Relaxed surfaces of Al7Ru8Ta2Ge (Amm2)

Miller indices refer to the conventional cell with roughly a = 4.3 Å, b = 4.3 Å, c = 26.7 Å. A slab's termination, or an adsorbate's site, needn't be the most stable one. Unless it was free, the lattice is the bulk crystal's, which may come from another functional.

A (001) slab (7 Al, 1 Ge, 8 Ru and 2 Ta atoms), relaxed in r2SCAN with the first 6 atoms held:
18
Lattice="4.35 0 0 0 4.3546 0 0 0 26.6348" pbc="T T F"
Ru 0 0 11.847
Ru 2.175 2.177 11.847
Al 2.175 0 13.341
Al 0 2.177 13.339
Ru 0 0 14.816
Ru 2.175 2.177 14.816
Ge 0 2.177 7.39
Al 2.175 0 7.571
Ru 2.175 2.177 8.75
Ru 0 0 8.751
Al 2.175 0 10.403
Ta 0 2.177 10.369
Al 2.175 0 16.301
Ta 0 2.177 16.28
Ru 0 0 17.931
Ru 2.175 2.177 17.932
Al 2.175 0 19.127
Al 0 2.177 19.164

A (001) slab with H added as an adsorbate (14 Al, 2 Ge, 1 H, 16 Ru and 4 Ta atoms), relaxed in r2SCAN with the first 24 atoms held:
37
Lattice="4.35 4.3546 0 -4.35 4.3546 0 0 0 26.6348" pbc="T T F"
Al 0 2.177 6.221
Al 0 6.532 6.221
Al -2.175 4.355 6.258
Al 2.175 4.355 6.258
Ru 0 0 7.453
Ru -2.175 2.177 7.453
Ru 2.175 2.177 7.453
Ru 0 4.355 7.453
Ta 0 2.177 9.104
Al -2.175 4.355 9.084
Al 2.175 4.355 9.084
Ta 0 6.532 9.104
Ru 0 0 10.569
Ru -2.175 2.177 10.568
Ru 2.175 2.177 10.568
Ru 0 4.355 10.569
Al 0 2.177 12.046
Al -2.175 4.355 12.044
Al 2.175 4.355 12.044
Al 0 6.532 12.046
Ru 0 0 13.538
Ru -2.175 2.177 13.538
Ru 2.175 2.177 13.538
Ru 0 4.355 13.538
Ta 0 2.177 14.999
Al -2.175 4.355 15.023
Al 2.175 4.355 14.993
Ta 0 6.532 14.999
Ru -2.175 2.19 16.644
Ru -4.337 4.355 16.644
Ru -0.013 4.355 16.644
Ru -2.175 6.519 16.644
Al 2.175 4.355 17.803
Ge 0 2.177 17.905
Ge 0 6.532 17.905
Al -2.175 4.355 18.134
H -2.175 4.355 19.719

A (001) slab with H added as an adsorbate (14 Al, 2 Ge, 1 H, 16 Ru and 4 Ta atoms), relaxed in r2SCAN with the first 24 atoms held:
37
Lattice="4.35 4.3546 0 -4.35 4.3546 0 0 0 26.6348" pbc="T T F"
Al 0 2.177 6.221
Al 0 6.532 6.221
Al -2.175 4.355 6.258
Al 2.175 4.355 6.258
Ru 0 0 7.453
Ru -2.175 2.177 7.453
Ru 2.175 2.177 7.453
Ru 0 4.355 7.453
Ta 0 2.177 9.104
Al -2.175 4.355 9.084
Al 2.175 4.355 9.084
Ta 0 6.532 9.104
Ru 0 0 10.569
Ru -2.175 2.177 10.568
Ru 2.175 2.177 10.568
Ru 0 4.355 10.569
Al 0 2.177 12.046
Al -2.175 4.355 12.044
Al 2.175 4.355 12.044
Al 0 6.532 12.046
Ru 0 0 13.538
Ru -2.175 2.177 13.538
Ru 2.175 2.177 13.538
Ru 0 4.355 13.538
Ta 0 2.177 15.005
Al -2.175 4.355 14.991
Al 2.175 4.355 14.991
Ta 0 6.532 15.011
Ru 0 0.019 16.643
Ru -2.157 2.176 16.644
Ru 2.157 2.176 16.644
Ru 0 4.335 16.644
Al -2.175 4.354 17.817
Al 2.175 4.354 17.817
Ge 0 6.532 17.958
Ge 0 2.177 18.05
H 0 2.178 19.588

A (001) slab with CO added as an adsorbate (14 Al, 1 C, 2 Ge, 1 O, 16 Ru and 4 Ta atoms), relaxed in r2SCAN with the first 24 atoms held:
38
Lattice="4.35 4.3546 0 -4.35 4.3546 0 0 0 26.6348" pbc="T T F"
Al 0 2.177 6.221
Al 0 6.532 6.221
Al -2.175 4.355 6.258
Al 2.175 4.355 6.258
Ru 0 0 7.453
Ru -2.175 2.177 7.453
Ru 2.175 2.177 7.453
Ru 0 4.355 7.453
Ta 0 2.177 9.104
Al -2.175 4.355 9.084
Al 2.175 4.355 9.084
Ta 0 6.532 9.104
Ru 0 0 10.569
Ru -2.175 2.177 10.568
Ru 2.175 2.177 10.568
Ru 0 4.355 10.569
Al 0 2.177 12.046
Al -2.175 4.355 12.044
Al 2.175 4.355 12.044
Al 0 6.532 12.046
Ru 0 0 13.538
Ru -2.175 2.177 13.538
Ru 2.175 2.177 13.538
Ru 0 4.355 13.538
Ta 0 2.177 15.008
Al -2.175 4.355 14.993
Al 2.175 4.355 14.981
Ta 0 6.532 15.008
Ru -2.175 2.19 16.633
Ru -4.339 4.355 16.632
Ru -0.012 4.355 16.632
Ru -2.175 6.52 16.633
Al 2.175 4.355 17.789
Al -2.175 4.356 17.895
Ge -0.001 2.178 17.974
Ge 0.001 6.533 17.974
C -2.175 4.348 19.916
O -2.174 4.342 21.051

A (001) slab with CO added as an adsorbate (14 Al, 1 C, 2 Ge, 1 O, 16 Ru and 4 Ta atoms), relaxed in r2SCAN with the first 24 atoms held:
38
Lattice="4.35 4.3546 0 -4.35 4.3546 0 0 0 26.6348" pbc="T T F"
Al 0 2.177 6.221
Al 0 6.532 6.221
Al -2.175 4.355 6.258
Al 2.175 4.355 6.258
Ru 0 0 7.453
Ru -2.175 2.177 7.453
Ru 2.175 2.177 7.453
Ru 0 4.355 7.453
Ta 0 2.177 9.104
Al -2.175 4.355 9.084
Al 2.175 4.355 9.084
Ta 0 6.532 9.104
Ru 0 0 10.569
Ru -2.175 2.177 10.568
Ru 2.175 2.177 10.568
Ru 0 4.355 10.569
Al 0 2.177 12.046
Al -2.175 4.355 12.044
Al 2.175 4.355 12.044
Al 0 6.532 12.046
Ru 0 0 13.538
Ru -2.175 2.177 13.538
Ru 2.175 2.177 13.538
Ru 0 4.355 13.538
Ta 0.007 2.174 15.015
Al -2.182 4.354 15.046
Al 2.181 4.353 15.041
Ta -0.006 6.536 14.985
Ru 0.005 4.309 16.556
Ru 2.145 6.537 16.63
Ru -0.007 0.047 16.693
Ru -2.154 6.516 16.692
Ge 0.013 6.589 17.814
Ge -0.041 2.102 18.02
Al 2.071 4.384 18.021
Al -1.999 4.324 18.07
C -0.165 3.883 18.851
O 0.937 4.362 19.462

A (001) slab with CO added as an adsorbate (14 Al, 1 C, 2 Ge, 1 O, 16 Ru and 4 Ta atoms), relaxed in r2SCAN with the first 24 atoms held:
38
Lattice="4.35 4.3546 0 -4.35 4.3546 0 0 0 26.6348" pbc="T T F"
Ge 0 2.177 6.14
Ge 0 6.532 6.14
Al -2.175 4.355 6.321
Al 2.175 4.355 6.321
Ru 0 0 7.501
Ru -2.175 2.177 7.5
Ru 2.175 2.177 7.5
Ru 0 4.355 7.501
Ta 0 2.177 9.119
Ta 0 6.532 9.119
Al -2.175 4.355 9.153
Al 2.175 4.355 9.153
Ru 0 0 10.597
Ru -2.175 2.177 10.597
Ru 2.175 2.177 10.597
Ru 0 4.355 10.597
Al 0 2.177 12.089
Al -2.175 4.355 12.091
Al 2.175 4.355 12.091
Al 0 6.532 12.089
Ru 0 0 13.566
Ru -2.175 2.177 13.566
Ru 2.175 2.177 13.566
Ru 0 4.355 13.566
Ta 0 2.177 15.027
Ta 0 6.532 15.027
Al -2.175 4.355 15.067
Al 2.175 4.355 15.054
Ru -2.175 2.187 16.683
Ru -4.34 4.354 16.682
Ru -0.01 4.354 16.682
Ru -2.175 6.522 16.682
Al 0.001 2.177 17.905
Al 2.175 4.354 17.86
Al 0 6.532 17.905
Al -2.175 4.356 17.968
C -2.17 4.334 19.981
O -2.166 4.314 21.124

A (001) slab (14 Al, 2 Ge, 16 Ru and 4 Ta atoms), relaxed in HSE06+D4 with the first 24 atoms held:
36
Lattice="4.35 4.3546 0 -4.35 4.3546 0 0 0 26.6348" pbc="T T F"
Al 0 2.177 6.221
Al 0 6.532 6.221
Al -2.175 4.355 6.258
Al 2.175 4.355 6.258
Ru 0 0 7.453
Ru -2.175 2.177 7.453
Ru 2.175 2.177 7.453
Ru 0 4.355 7.453
Ta 0 2.177 9.104
Al -2.175 4.355 9.084
Al 2.175 4.355 9.084
Ta 0 6.532 9.104
Ru 0 0 10.569
Ru -2.175 2.177 10.568
Ru 2.175 2.177 10.568
Ru 0 4.355 10.569
Al 0 2.177 12.046
Al -2.175 4.355 12.044
Al 2.175 4.355 12.044
Al 0 6.532 12.046
Ru 0 0 13.538
Ru -2.175 2.177 13.538
Ru 2.175 2.177 13.538
Ru 0 4.355 13.538
Al -2.175 4.355 14.926
Al 2.175 4.355 14.926
Ta 0 2.177 14.969
Ta 0 6.532 14.969
Ru 0 0 16.584
Ru -2.175 2.177 16.584
Ru 2.175 2.177 16.584
Ru 0 4.355 16.584
Al -2.175 4.355 17.747
Al 2.175 4.355 17.747
Ge 0 2.177 17.898
Ge 0 6.532 17.898

A (001) slab with H added as an adsorbate (14 Al, 2 Ge, 1 H, 16 Ru and 4 Ta atoms), relaxed in HSE06+D4 with the first 24 atoms held:
37
Lattice="4.35 4.3546 0 -4.35 4.3546 0 0 0 26.6348" pbc="T T F"
Al 0 2.177 6.221
Al 0 6.532 6.221
Al -2.175 4.355 6.258
Al 2.175 4.355 6.258
Ru 0 0 7.453
Ru -2.175 2.177 7.453
Ru 2.175 2.177 7.453
Ru 0 4.355 7.453
Ta 0 2.177 9.104
Al -2.175 4.355 9.084
Al 2.175 4.355 9.084
Ta 0 6.532 9.104
Ru 0 0 10.569
Ru -2.175 2.177 10.568
Ru 2.175 2.177 10.568
Ru 0 4.355 10.569
Al 0 2.177 12.046
Al -2.175 4.355 12.044
Al 2.175 4.355 12.044
Al 0 6.532 12.046
Ru 0 0 13.538
Ru -2.175 2.177 13.538
Ru 2.175 2.177 13.538
Ru 0 4.355 13.538
Al -2.175 4.355 14.936
Al 2.175 4.355 14.936
Ta 0 2.177 14.965
Ta 0 6.532 14.951
Ru 0 0.019 16.602
Ru -2.157 2.176 16.603
Ru 2.157 2.176 16.603
Ru 0 4.335 16.602
Al -2.175 4.354 17.755
Al 2.175 4.354 17.755
Ge 0 6.532 17.813
Ge 0 2.177 17.992
H 0 2.178 19.531

A (001) slab with CO added as an adsorbate (14 Al, 1 C, 2 Ge, 1 O, 16 Ru and 4 Ta atoms), relaxed in HSE06+D4 with the first 24 atoms held:
38
Lattice="4.35 4.3546 0 -4.35 4.3546 0 0 0 26.6348" pbc="T T F"
Al 0 2.177 6.221
Al 0 6.532 6.221
Al -2.175 4.355 6.258
Al 2.175 4.355 6.258
Ru 0 0 7.453
Ru -2.175 2.177 7.453
Ru 2.175 2.177 7.453
Ru 0 4.355 7.453
Ta 0 2.177 9.104
Al -2.175 4.355 9.084
Al 2.175 4.355 9.084
Ta 0 6.532 9.104
Ru 0 0 10.569
Ru -2.175 2.177 10.568
Ru 2.175 2.177 10.568
Ru 0 4.355 10.569
Al 0 2.177 12.046
Al -2.175 4.355 12.044
Al 2.175 4.355 12.044
Al 0 6.532 12.046
Ru 0 0 13.538
Ru -2.175 2.177 13.538
Ru 2.175 2.177 13.538
Ru 0 4.355 13.538
Al -2.175 4.354 14.939
Al 2.175 4.355 14.925
Ta 0 2.177 14.967
Ta 0 6.532 14.967
Ru -2.175 2.189 16.589
Ru -4.339 4.355 16.588
Ru -0.012 4.354 16.588
Ru -2.175 6.52 16.589
Al 2.175 4.354 17.728
Al -2.175 4.354 17.813
Ge 0.001 2.177 17.883
Ge -0.001 6.531 17.882
C -2.175 4.343 19.847
O -2.174 4.338 20.974

A (001) slab with CO added as an adsorbate (14 Al, 1 C, 2 Ge, 1 O, 16 Ru and 4 Ta atoms), relaxed in HSE06+D4 with the first 24 atoms held:
38
Lattice="4.35 4.3546 0 -4.35 4.3546 0 0 0 26.6348" pbc="T T F"
Al 0 2.177 6.221
Al 0 6.532 6.221
Al -2.175 4.355 6.258
Al 2.175 4.355 6.258
Ru 0 0 7.453
Ru -2.175 2.177 7.453
Ru 2.175 2.177 7.453
Ru 0 4.355 7.453
Ta 0 2.177 9.104
Al -2.175 4.355 9.084
Al 2.175 4.355 9.084
Ta 0 6.532 9.104
Ru 0 0 10.569
Ru -2.175 2.177 10.568
Ru 2.175 2.177 10.568
Ru 0 4.355 10.569
Al 0 2.177 12.046
Al -2.175 4.355 12.044
Al 2.175 4.355 12.044
Al 0 6.532 12.046
Ru 0 0 13.538
Ru -2.175 2.177 13.538
Ru 2.175 2.177 13.538
Ru 0 4.355 13.538
Ta -0.005 6.535 14.943
Ta 0.007 2.172 14.98
Al -2.178 4.354 15
Al 2.177 4.354 14.994
Ru 0.007 4.312 16.504
Ru -2.147 6.517 16.64
Ru 2.145 6.536 16.576
Ru -0.006 0.044 16.651
Ge 0.018 6.576 17.737
Ge -0.036 2.116 17.94
Al -2.005 4.321 17.994
Al 2.069 4.388 17.953
C -0.17 3.892 18.755
O 0.922 4.388 19.375
